Relaxed structures: amorphous SiO2/HfO2 with an oxide layer of 50% Al and 50% Ce

Each slab has the added oxide between SiO2 below and HfO2 above. Learned potentials melted, quenched and relaxed it. DFT then relaxed only its middle, for up to 12 steps.

A slab (Al4Ce4Hf24O110Si24), relaxed in r2SCAN:
166
Lattice="10.5 0 0 0 10.5 0 0 0 29" pbc="T T F"
O 9.397 2.346 5.25
O 0.727 4.237 5.283
O 8.346 4.826 5.257
O 1.41 1.772 5.719
Si 9.644 3.925 5.652
O 10.32 10.194 5.74
O 3.377 3.662 5.927
O 6.551 6.678 5.863
Si 10.37 1.303 6.036
Si 1.814 3.294 6.13
O 2.364 9.515 6.245
Si 7.235 5.285 6.373
O 6.019 4.172 6.518
O 4.699 8.564 6.469
Si 0.819 9.331 6.695
O 4.219 6.012 6.788
Si 4.443 4.417 6.911
Si 5.361 7.169 6.855
O 0.429 7.787 7.024
O 9.6 4.135 7.238
Si 3.451 9.07 7.373
O 9.992 1.498 7.617
O 1.483 3.366 7.728
O 7.773 5.666 7.883
O 2.749 7.837 8.21
O 0.869 9.965 8.195
O 4.112 3.984 8.435
Si 0.24 4.218 8.357
Si 1.226 7.245 8.372
O 5.928 7.349 8.383
O 4.053 10.207 8.376
O 0.948 5.666 8.468
Si 10.428 0.563 8.87
Si 7.152 6.542 9.102
O 6.407 0.118 9.608
O 9.033 0.1 9.561
Si 4.789 0.244 9.709
O 10.253 3.647 9.764
O 8.434 7.304 9.81
O 0.83 7.777 9.838
O 4.404 1.802 9.931
Si 3.848 3.328 9.912
O 0.778 1.224 10.059
O 6.417 5.799 10.329
O 2.274 3.283 10.355
Si 7.733 0.104 10.54
Si 0.811 2.735 10.59
O 4.305 9.76 10.89
O 4.382 4.26 11.107
Si 1.202 7.519 11.381
Si 8.609 7.82 11.366
O 7.857 9.234 11.409
O 7.611 1.291 11.638
O 8.064 4.314 11.598
Si 7.002 5.471 11.809
O 1.91 6.136 11.761
O 10.17 7.869 11.992
O 2.139 8.77 11.966
O 0.241 2.862 12.115
Si 3.818 8.841 12.104
O 4.308 7.316 12.192
O 7.805 6.823 12.357
Hf 3.683 5.414 12.545
Al 9.272 3.814 12.691
O 5.894 5.295 12.994
O 1.74 0.829 13.137
O 9.256 0.221 13.251
Si 7.994 1.272 13.253
O 10.173 5.088 13.412
O 4.408 9.612 13.429
Al 1.314 2.448 13.511
O 2.542 3.701 13.589
Ce 0.56 9.778 13.748
O 8.522 2.707 13.778
O 6.697 0.968 14.192
O 1.614 7.606 14.404
O 4.005 5.574 14.686
Si 5.22 9.334 14.804
Ce 10.368 6.371 14.906
O 6.72 8.711 14.931
O 9.534 8.388 14.958
O 0.505 2.43 15.085
Ce 6.153 6.316 15.077
O 4.724 2.942 15.412
O 8.045 5.621 15.413
Al 5.851 1.675 15.547
Hf 3.115 4.011 15.484
O 4.38 8.104 15.499
Al 2.635 8.259 15.639
O 1.852 9.887 15.674
O 4.984 0.086 15.835
O 9.018 0.632 15.872
O 1.499 5.239 16.003
Si 9.928 1.935 16.196
Hf 8.39 9.264 16.352
O 9.161 3.058 17.092
O 5.902 5.378 17.227
O 6.239 1.783 17.326
O 0.389 1.37 17.449
O 7.692 7.477 17.381
O 2.412 8.132 17.367
O 2.583 3.498 17.637
O 10.322 6.518 17.56
O 10.081 9.213 17.581
Hf 1.427 10.106 17.634
Ce 8.43 5.296 17.713
O 6.985 9.776 17.837
Hf 5.156 0.021 17.91
O 3.205 0.703 17.905
Hf 1.457 5.298 18.003
O 3.467 5.91 18.175
Si 4.95 5.294 18.535
O 0.132 4.226 18.971
O 4.866 8.887 19.049
Hf 3.243 2.318 19.113
Hf 10.168 2.366 19.132
O 4.87 3.776 19.142
Hf 6.738 2.461 19.196
O 7.64 4.13 19.198
Hf 3.144 7.789 19.228
Hf 10.158 7.953 19.245
Hf 7.012 8.144 19.224
O 1.534 9.112 19.444
O 5.045 1.219 19.648
O 8.442 1.46 19.64
O 1.462 1.539 19.724
O 5.313 6.421 19.67
O 1.469 6.539 19.701
O 8.531 6.569 19.666
O 8.605 9.077 19.776
O 3.255 2.456 21.343
O 6.756 2.458 21.344
O 10.249 2.46 21.346
O 3.255 7.708 21.356
O 6.756 7.71 21.357
O 10.248 7.711 21.358
O 3.258 5.183 21.547
O 6.759 5.183 21.549
O 3.257 10.429 21.541
O 6.758 10.43 21.544
O 10.256 10.431 21.544
O 10.258 5.184 21.551
Hf 1.507 1.045 21.827
Hf 5.009 1.044 21.827
Hf 8.506 1.048 21.829
Hf 1.507 6.297 21.841
Hf 5.009 6.296 21.84
Hf 8.507 6.301 21.844
Hf 3.258 3.707 22.93
Hf 6.758 3.707 22.932
Hf 10.257 3.708 22.933
Hf 3.257 8.963 22.936
Hf 6.757 8.962 22.939
Hf 10.256 8.964 22.939
O 1.506 2.414 23.298
O 5.007 2.413 23.299
O 8.505 2.415 23.304
O 1.504 7.668 23.311
O 5.006 7.667 23.312
O 8.504 7.668 23.319
O 1.511 4.855 23.364
O 5.007 4.854 23.363
O 8.509 4.856 23.365
O 1.508 10.11 23.358
O 5.006 10.11 23.359
O 8.507 10.111 23.361

A slab (Al4Ce4Hf24O110Si24), relaxed in r2SCAN:
166
Lattice="10.5 0 0 0 10.5 0 0 0 29" pbc="T T F"
O 9.19 0.723 5.185
O 6.332 1.3 5.164
O 3.861 0.31 5.328
O 1.359 10.039 5.411
O 3.289 8.157 5.591
O 3.444 5.372 5.744
Si 7.74 1.018 5.939
Si 4.929 1.329 6.018
Si 2.856 9.693 5.973
Si 10.483 0.13 6.056
O 4.402 2.863 6.098
Si 3.821 6.833 6.37
O 5.456 6.79 6.387
O 1.947 3.514 6.743
Si 3.469 4.04 6.693
O 7.414 4.981 6.657
O 7.447 10.14 6.72
O 8.003 7.577 6.753
O 0.426 1.409 6.926
O 7.867 2.301 6.925
O 9.841 3.925 6.891
O 9.927 9.384 6.929
Si 6.879 6.454 7.082
Si 0.567 2.962 7.317
Si 8.284 3.799 7.353
Si 8.409 9.022 7.358
O 5.157 0.792 7.552
O 3.045 9.826 7.604
O 3.082 6.84 7.848
O 3.98 4.497 8.198
O 5.314 8.679 8.372
Si 4.472 10.071 8.377
O 6.716 6.516 8.701
O 0.556 2.949 8.935
O 8.104 3.951 8.945
Si 3.361 5.812 9.046
O 8.279 9.181 8.95
Si 5.682 7.518 9.461
O 0.406 8.431 9.834
O 2.001 5.821 9.938
O 4.506 6.517 9.96
O 4.171 10.253 9.959
Si 9.396 9.009 10.135
Si 0.685 3.143 10.533
Si 8.331 4.161 10.529
O 6.089 8.449 10.748
O 6.367 0.603 10.835
O 9.399 10.479 10.764
O 9.988 4.271 10.851
O 2.221 3.475 10.96
O 4.897 2.855 11.117
O 7.674 5.483 11.125
Si 5.311 9.884 11.083
O 7.591 2.888 11.213
Ce 0.782 6.924 11.32
O 9.076 7.881 11.264
O 0.301 1.918 11.509
Si 6.249 2.062 11.542
Si 3.542 3.33 11.916
Si 9.893 0.731 12.085
O 3.894 4.813 12.507
O 4.607 9.813 12.539
Ce 7.755 6.858 12.749
O 5.207 7.185 12.925
O 2.18 7.441 12.913
O 8.687 1.229 13.016
O 0.183 10.206 13.03
O 6.132 1.587 13.129
O 3.254 2.253 13.05
O 7.157 9.514 13.223
Si 4.851 5.692 13.461
O 9.593 6.413 13.525
Si 7.37 0.574 13.697
O 6.34 5.058 13.831
Al 5.695 8.648 13.875
Hf 3.851 0.679 14.088
Si 1.987 7.447 14.525
Si 0.611 9.956 14.57
O 2.125 10.476 14.627
O 0.581 8.306 14.742
O 6.78 7.476 14.929
O 4.287 5.822 14.975
O 5.019 9.726 15.042
O 1.616 5.947 15.07
O 7.314 0.768 15.257
O 2.93 8.044 15.686
Hf 6.487 5.733 15.818
O 10.22 10.428 15.801
O 4.138 1.527 15.854
O 8.358 5.107 15.874
Ce 9.981 6.354 15.862
Hf 6.019 0.115 16.619
Hf 3.095 5.559 16.673
O 2.387 3.694 16.752
O 5.189 4.74 17.04
Al 2.974 2.06 17.064
O 7.167 9.167 17.205
Al 10.259 9.613 17.336
O 9.724 7.911 17.421
Al 3.107 8.721 17.356
O 1.209 6.051 17.602
O 6.699 1.687 17.734
O 1.436 1.531 17.836
O 3.929 7.18 17.788
O 4.305 9.945 17.819
O 1.396 9.069 18.002
O 7.471 6.517 18.185
O 4.113 2.091 18.445
Hf 5.701 3.408 18.501
O 9.486 10.444 18.733
O 7.781 3.576 18.885
Ce 1.189 3.871 18.882
O 3.184 4.877 18.914
Hf 7.571 8.499 18.973
Hf 0.594 7.21 19.169
Hf 7.924 1.45 19.429
O 10.029 5.352 19.399
Hf 4.575 0.504 19.647
Hf 1 0.713 19.616
Hf 4.318 6.406 19.63
O 6.61 10.25 19.593
Hf 7.93 5.381 19.696
O 5.838 4.973 19.815
O 9.767 2.217 20.016
O 2.454 7.396 20.045
O 5.96 7.697 20.035
O 9.344 7.858 20.037
O 2.716 10.385 20
O 2.113 2.494 20.114
O 5.991 2.161 20.158
O 0.778 1.135 21.7
O 4.274 1.136 21.702
O 7.777 1.136 21.701
O 0.778 6.386 21.704
O 4.275 6.385 21.705
O 7.774 6.387 21.705
O 0.775 3.657 21.893
O 4.276 3.658 21.898
O 7.776 3.658 21.896
O 0.775 8.907 21.895
O 4.279 8.91 21.894
O 7.775 8.908 21.898
Hf 2.525 2.54 22.186
Hf 6.025 2.541 22.186
Hf 9.526 2.54 22.185
Hf 2.527 7.79 22.188
Hf 6.024 7.789 22.191
Hf 9.526 7.79 22.19
Hf 0.776 5.123 23.283
Hf 4.275 5.124 23.286
Hf 7.776 5.124 23.284
Hf 0.776 10.375 23.282
Hf 4.277 10.375 23.283
Hf 7.776 10.373 23.284
O 2.524 1.164 23.658
O 6.027 1.158 23.653
O 9.525 1.16 23.654
O 2.523 3.972 23.712
O 6.027 3.969 23.715
O 9.526 3.97 23.713
O 2.526 6.414 23.661
O 6.023 6.409 23.661
O 9.526 6.411 23.658
O 2.527 9.224 23.711
O 6.025 9.218 23.72
O 9.527 9.22 23.716

A slab (Al4Ce4Hf24O110Si24), relaxed in r2SCAN:
166
Lattice="10.5 0 0 0 10.5 0 0 0 29" pbc="T T F"
O 3.067 4.83 5.32
O 5.625 4.54 5.439
O 4.667 7.1 5.388
O 2.52 8.545 5.515
O 5.421 1.825 5.7
O 1.335 2.779 5.729
Si 4.436 5.567 5.834
O 0.04 7.7 5.849
O 4.965 9.688 5.832
O 0.708 10.421 5.772
O 9.241 5.176 5.96
Si 4.02 8.399 6.124
O 3.071 0.876 6.221
O 7.597 3.036 6.199
Si 1.106 8.886 6.232
Si 1.522 1.25 6.335
Si 5.995 3.208 6.304
Si 2.011 4.146 6.362
Si 4.64 0.647 6.466
Si 10.241 6.297 6.627
O 1.077 5.396 6.815
Si 8.636 4.002 6.929
O 4.352 5.691 7.454
O 9.753 3.099 7.67
O 2.792 3.655 7.715
O 5.402 3.393 7.829
O 3.855 8.33 7.754
O 1.115 1.322 7.88
O 1.316 8.785 7.859
O 9.558 6.74 8.047
O 5.012 0.699 8.05
O 7.817 4.798 8.086
Si 4.153 4.334 8.313
Si 10.461 2.067 8.688
Si 2.661 8.774 8.776
Si 8.626 5.834 9.015
O 9.616 0.942 9.511
O 3.009 10.188 9.461
Si 4.467 0.438 9.579
O 7.583 6.887 9.611
O 0.707 3.029 9.745
O 3.933 4.951 9.787
O 2.584 7.479 9.75
O 5.148 7.317 10.225
O 9.319 5.112 10.257
Si 3.747 6.497 10.345
O 5.389 9.946 10.521
O 4.287 1.754 10.567
Si 6.599 7.045 10.863
Si 9.277 0.754 11.095
O 7.728 1.107 11.292
Si 0.792 3.005 11.338
O 7.308 8.253 11.742
O 9.55 9.729 11.681
O 2.106 2.285 11.84
O 0.651 4.546 11.849
Si 9.764 5.391 11.776
O 6.467 5.755 11.827
O 10.101 1.979 11.861
O 3.375 6.345 11.873
Si 3.562 1.699 12.078
O 9.681 7.008 12.13
Si 5.099 9.792 12.118
O 3.603 0.048 12.37
Si 8.805 8.428 12.379
O 6.494 2.931 12.725
Si 7.147 1.471 12.776
O 8.845 4.554 12.824
O 6.097 0.231 13.024
O 4.777 8.453 12.966
O 4.024 2.248 13.48
Hf 6.785 4.734 13.489
O 2.566 4.845 13.642
Hf 3.987 6.251 13.696
O 8.378 1.554 13.833
Al 9.242 3.106 13.925
O 8.708 8.599 14.001
O 0.394 3.252 14.391
O 6.31 6.661 14.437
O 5.001 4.559 14.466
Si 1.58 4.289 14.743
Ce 3.675 9.599 14.734
O 2.896 7.494 14.805
Al 4.156 3.012 15.045
O 8.009 3.907 15.002
O 1.03 5.713 15.397
Ce 0.469 7.883 15.407
Hf 7.189 7.965 15.499
O 1.569 9.731 15.592
O 5.756 9.423 15.653
O 3.562 0.884 15.879
O 2.647 3.665 15.888
O 5.573 2.415 15.998
O 8.988 6.998 15.992
Al 7.107 3.181 16.284
Ce 5.513 0.436 17.331
O 7.821 1.91 17.299
Hf 2.052 0.207 17.373
O 6.854 6.986 17.383
O 3.625 9.382 17.398
O 0.067 4.387 17.519
O 7.209 4.483 17.541
Ce 2.351 5.509 17.501
O 0.503 6.968 17.505
O 0.141 9.547 17.498
O 7.623 9.657 17.478
O 4.109 6.851 17.552
O 4.428 4.516 17.726
Hf 9.093 5.833 17.661
O 0.493 1.562 17.841
Hf 9.181 0.453 18.057
Al 5.532 5.74 18.139
O 3.222 1.527 18.318
O 5.771 1.948 19.04
Hf 4.074 3.088 19.147
Hf 0.215 3.159 19.063
O 9.039 7.208 19.097
Hf 3.882 8.217 19.065
Hf 0.435 8.285 19.113
Hf 7.244 8.317 19.068
Hf 7.408 3.11 19.154
O 2.164 7.101 19.32
O 2.121 4.051 19.376
O 1.996 9.732 19.413
O 5.587 9.665 19.371
O 9.073 1.908 19.505
O 9.067 4.495 19.526
O 5.631 7.095 19.502
O 5.765 4.494 19.639
O 9.105 9.696 19.615
O 0.367 3.301 21.209
O 3.865 3.3 21.21
O 7.364 3.301 21.209
O 3.865 8.55 21.208
O 0.366 8.552 21.207
O 7.366 8.551 21.206
O 0.368 0.579 21.402
O 3.867 0.578 21.403
O 7.366 0.577 21.401
O 0.367 5.828 21.402
O 3.866 5.826 21.405
O 7.367 5.827 21.401
Hf 2.116 4.714 21.694
Hf 5.616 4.713 21.694
Hf 9.117 4.714 21.693
Hf 2.116 9.965 21.692
Hf 5.616 9.964 21.691
Hf 9.117 9.965 21.69
Hf 0.367 2.05 22.791
Hf 3.867 2.049 22.793
Hf 7.367 2.049 22.792
Hf 0.367 7.301 22.792
Hf 3.868 7.3 22.793
Hf 7.367 7.3 22.789
O 2.117 0.902 23.216
O 5.617 0.904 23.216
O 9.116 0.902 23.215
O 2.114 3.344 23.169
O 5.616 3.345 23.168
O 9.116 3.343 23.165
O 2.116 6.153 23.218
O 5.618 6.155 23.215
O 9.117 6.153 23.217
O 2.114 8.595 23.166
O 5.617 8.595 23.165
O 9.115 8.594 23.163

A slab (Al4Ce4Hf24O110Si24), relaxed in r2SCAN:
166
Lattice="10.5 0 0 0 10.5 0 0 0 29" pbc="T T F"
O 4.816 9.271 5.352
O 5.303 1.534 5.479
O 2.946 6.941 5.576
O 7.318 10.379 5.564
O 1.127 8.597 5.666
O 5.71 4.229 5.779
Si 5.718 0.02 5.926
O 1.994 0.681 5.996
O 0.053 6.23 6.143
O 5.503 6.865 6.06
Si 4.252 7.87 6.068
O 3.381 3.003 6.327
O 7.854 5.862 6.278
Si 1.434 7.113 6.261
O 9.991 10.393 6.27
O 0.699 2.908 6.436
Si 5.011 2.874 6.361
Si 1.025 9.971 6.495
Si 8.499 0.38 6.576
O 8.59 2.023 6.553
Si 6.28 5.552 6.567
Si 2.096 2.129 6.752
Si 9.253 5.872 7.111
Si 9.8 2.844 7.283
O 5.594 0.103 7.549
O 3.852 8.416 7.535
O 9.397 4.352 7.649
O 5.571 2.79 7.905
O 1.685 7.072 7.881
O 1.512 9.627 8.025
O 8.112 10.235 8.019
O 6.005 5.307 8.168
O 2.183 1.842 8.356
O 9.069 6.907 8.374
Si 2.499 8.381 8.417
O 10.091 1.973 8.62
Si 6.66 10.375 8.731
Si 5.738 3.947 9.044
O 6.268 8.932 9.341
Si 1.014 2.195 9.451
O 4.246 3.947 9.674
O 6.51 0.962 9.886
O 1.533 3.709 9.864
Si 9.168 7.19 9.954
O 2.87 8.303 9.972
O 6.799 3.754 10.273
O 10.082 8.434 10.425
Si 2.924 4.249 10.529
O 9.955 5.88 10.508
O 7.72 7.325 10.715
O 0.81 1.329 10.806
O 3.024 5.834 10.795
Si 6.459 8.329 10.816
Si 3.53 7.339 11.137
O 5.137 7.487 11.223
Si 6.439 0.745 11.489
Si 7.425 3.435 11.773
O 6.66 9.655 11.797
O 3.113 3.31 11.897
O 8.98 3.892 11.88
O 4.986 1.265 12.001
Si 9.955 5.17 11.967
O 7.507 1.811 12.05
O 0.992 4.873 12.307
Ce 0.656 7.979 12.255
Si 0.9 1.039 12.409
O 2.772 7.843 12.454
O 2.53 0.761 12.613
Si 3.679 1.937 12.605
O 0.179 10.188 12.943
O 6.624 4.117 12.977
O 9.518 6.392 12.96
O 0.524 2.28 13.37
Hf 1.86 3.985 13.91
O 3.642 2.441 14.134
O 0.369 8.1 14.345
O 2.932 5.415 14.464
Al 6.83 4.611 14.625
O 0.089 4.644 14.817
Al 10.169 9.799 14.811
O 9.391 0.856 15.028
O 7.447 6.296 14.978
Hf 9.848 2.663 15.258
Ce 9.602 6.615 15.3
Ce 3.021 0.68 15.517
O 5.357 5.047 15.469
O 8.067 3.698 15.597
O 8.829 8.873 15.628
O 4.556 9.914 15.662
O 1.522 2.845 15.812
O 1.208 9.98 15.845
Al 3.672 5.561 16.013
Al 6.151 6.521 16.234
O 4.436 7.069 16.693
O 2.041 5.83 16.962
O 6.71 7.99 17.16
O 3.934 1.76 17.285
O 9.89 2.757 17.351
O 10.148 7.845 17.432
Hf 1.191 4.055 17.53
O 3.751 4.296 17.476
O 9.891 5.247 17.494
Hf 5.054 9.222 17.544
O 6.888 5.542 17.561
Hf 8.363 9.172 17.612
O 6.697 10.48 17.59
O 6.314 2.894 17.712
O 9.995 10.492 17.738
Hf 8.169 3.983 17.84
Hf 1.097 9.254 17.841
O 3.038 9.882 17.786
Si 4.709 3.08 17.935
O 1.504 2.373 18.782
Ce 3.239 6.405 18.93
Hf 3.106 1.05 19.141
Hf 10.077 1.417 19.109
Hf 10.124 6.548 19.084
O 4.968 7.865 19.138
Hf 6.639 1.264 19.167
Hf 6.63 6.666 19.203
O 1.418 7.714 19.175
O 8.381 7.778 19.191
O 8.318 2.506 19.27
O 4.618 2.535 19.475
O 1.239 5.065 19.466
O 4.922 10.465 19.493
O 8.315 0.007 19.588
O 8.375 5.19 19.595
O 5.006 5.305 19.628
O 1.282 10.469 19.579
O 3.115 1.095 21.232
O 6.61 1.092 21.234
O 10.115 1.091 21.238
O 3.117 6.345 21.24
O 6.612 6.341 21.243
O 10.112 6.341 21.243
O 3.109 3.818 21.435
O 6.611 3.817 21.434
O 10.115 3.814 21.434
O 3.111 9.069 21.438
O 6.613 9.064 21.433
O 10.112 9.065 21.429
Hf 1.362 4.93 21.727
Hf 4.861 4.931 21.728
Hf 8.364 4.931 21.725
Hf 1.361 10.181 21.719
Hf 4.863 10.179 21.72
Hf 8.361 10.18 21.72
Hf 3.111 2.342 22.82
Hf 6.61 2.344 22.818
Hf 10.112 2.345 22.821
Hf 3.111 7.595 22.824
Hf 6.613 7.593 22.825
Hf 10.112 7.597 22.822
O 1.369 1.049 23.193
O 4.863 1.049 23.192
O 8.355 1.052 23.19
O 4.858 3.489 23.248
O 8.364 3.491 23.245
O 1.368 6.302 23.196
O 4.862 6.298 23.202
O 8.364 6.301 23.198
O 1.358 8.742 23.247
O 4.863 8.739 23.246
O 8.363 8.742 23.246
O 1.36 3.489 23.253

A slab (Al4Ce4Hf24O110Si24), relaxed in r2SCAN:
166
Lattice="10.5 0 0 0 10.5 0 0 0 29" pbc="T T F"
O 3.835 1.949 5.241
O 5.42 7.312 5.239
O 4.566 9.791 5.323
O 7.179 9.641 5.401
O 4.214 4.76 5.488
O 2.009 0.063 5.674
O 0.617 8.298 5.731
O 9.753 10.49 5.733
O 2.869 7.014 5.778
Si 5.799 8.831 5.806
Si 3.579 0.453 5.884
O 0.619 5.64 5.867
Si 4.319 6.324 5.983
O 7.817 1.751 6.09
Si 3.627 3.347 6.087
Si 8.202 0.136 6.213
Si 0.658 9.84 6.229
O 2.006 3.444 6.264
Si 1.352 7.005 6.327
O 9.778 3.491 6.375
Si 0.667 4.243 6.697
Si 8.435 2.931 7.075
O 5.976 8.555 7.399
O 3.978 0.544 7.462
O 4.425 3.103 7.482
O 7.401 4.099 7.598
O 4.625 6.351 7.586
O 0.725 9.852 7.838
O 8.092 10.269 7.808
O 1.272 7.04 7.961
Si 4.677 1.736 8.321
O 0.771 4.534 8.295
O 8.822 2.155 8.442
Si 5.634 7.336 8.412
O 6.238 1.427 8.645
Si 7.788 0.97 8.856
Si 0.532 6.028 8.919
O 6.863 6.361 8.861
O 9.629 6.874 9.035
Si 7.26 4.819 9.087
Si 1.236 9.824 9.409
O 3.852 1.825 9.705
O 4.806 7.687 9.721
O 2.749 9.26 9.775
O 1.326 0.871 9.893
O 8.686 4.715 9.912
O 6.205 4.249 10.207
O 0.069 8.997 10.242
O 1.303 5.864 10.313
Si 9.359 7.895 10.284
O 7.819 0.555 10.412
O 7.864 8.541 10.363
Si 2.531 1.698 10.637
Si 4.088 8.798 10.626
O 1.947 3.21 10.831
O 5.415 9.821 10.842
Si 7.049 9.776 11.077
Si 1.448 4.63 11.343
Si 9.013 5.245 11.42
O 9.395 6.828 11.534
Si 6.142 4.675 11.802
O 10.368 4.445 11.94
O 2.928 0.966 12.021
O 5.228 5.944 12.137
O 3.651 8.319 12.114
O 7.708 4.941 12.316
O 2.308 5.202 12.55
O 5.648 3.419 12.695
O 7.291 9.746 12.661
Hf 3.746 6.505 13.414
Ce 3.723 10.339 13.707
Si 5.059 3.447 14.213
Si 7.328 10.08 14.248
Ce 0.502 5.032 14.319
O 7.88 1.05 14.537
O 4.555 1.94 14.519
O 4.188 4.784 14.488
O 1.965 6.716 14.508
O 9.412 6.385 14.839
O 4.07 8.146 14.753
O 5.781 10.161 14.833
O 2.219 9.973 14.978
O 9.211 3.658 15.138
O 7.916 8.82 15.069
O 6.166 3.575 15.449
O 6.267 6.235 15.392
O 1.695 4.079 15.516
Al 8.973 1.938 15.635
Hf 7.976 5.198 15.674
O 0.351 8.485 15.69
O 10.422 1.081 15.847
Al 9.217 8.012 15.985
Hf 2.343 7.787 16.106
Al 0.797 10.174 16.087
Hf 5.828 1.424 16.311
Ce 5.783 8.143 16.454
O 3.946 6.645 16.684
O 3.877 1.137 16.929
Hf 5.258 5.087 16.945
O 7.775 1.962 16.95
O 8.376 6.831 17.009
Al 2.054 4.494 17.167
O 1.431 6.177 17.396
O 9.213 9.38 17.439
O 6.284 10.157 17.395
O 7.396 4.579 17.481
O 1.742 9.55 17.488
O 3.68 4.19 17.726
O 1.592 2.916 17.86
O 5.6 2.583 18.103
O 5.994 6.571 18.106
Hf 3.538 2.194 18.472
O 4.281 8.796 18.491
Hf 7.52 2.747 18.835
Hf 7.856 6.215 18.945
O 9.797 4.737 18.981
O 9.36 1.788 19.094
Hf 2.664 9.715 19.215
Ce 9.213 9.73 19.336
Hf 0.39 2.973 19.425
Hf 0.681 6.281 19.363
O 9.54 7.445 19.372
Hf 5.773 9.874 19.371
O 4.207 0.632 19.629
O 1.747 1.128 19.73
O 7.127 0.878 19.815
O 7.179 8.332 19.75
O 7.253 4.5 19.904
O 1.72 4.589 19.909
O 1.771 8.028 19.869
O 0.455 2.786 21.51
O 5.701 2.802 21.509
O 0.459 6.289 21.512
O 5.704 6.292 21.509
O 0.452 9.795 21.505
O 5.702 9.79 21.502
O 2.979 2.796 21.709
O 8.229 2.796 21.704
O 2.982 6.293 21.705
O 8.234 6.29 21.698
O 2.979 9.795 21.697
O 8.226 9.791 21.708
Hf 1.864 1.044 21.991
Hf 7.117 1.044 21.991
Hf 1.866 4.544 21.996
Hf 7.113 4.545 21.994
Hf 1.867 8.045 21.989
Hf 7.115 8.039 21.99
Hf 4.45 2.796 23.095
Hf 9.7 2.791 23.093
Hf 4.452 6.295 23.095
Hf 9.7 6.29 23.092
Hf 4.45 9.794 23.085
Hf 9.702 9.791 23.09
O 0.493 1.039 23.464
O 3.303 1.042 23.516
O 5.743 1.046 23.457
O 8.553 1.045 23.518
O 0.493 4.54 23.466
O 3.303 4.547 23.526
O 5.744 4.547 23.469
O 8.552 4.544 23.52
O 0.494 8.046 23.459
O 3.303 8.048 23.516
O 5.744 8.044 23.462
O 8.553 8.037 23.518
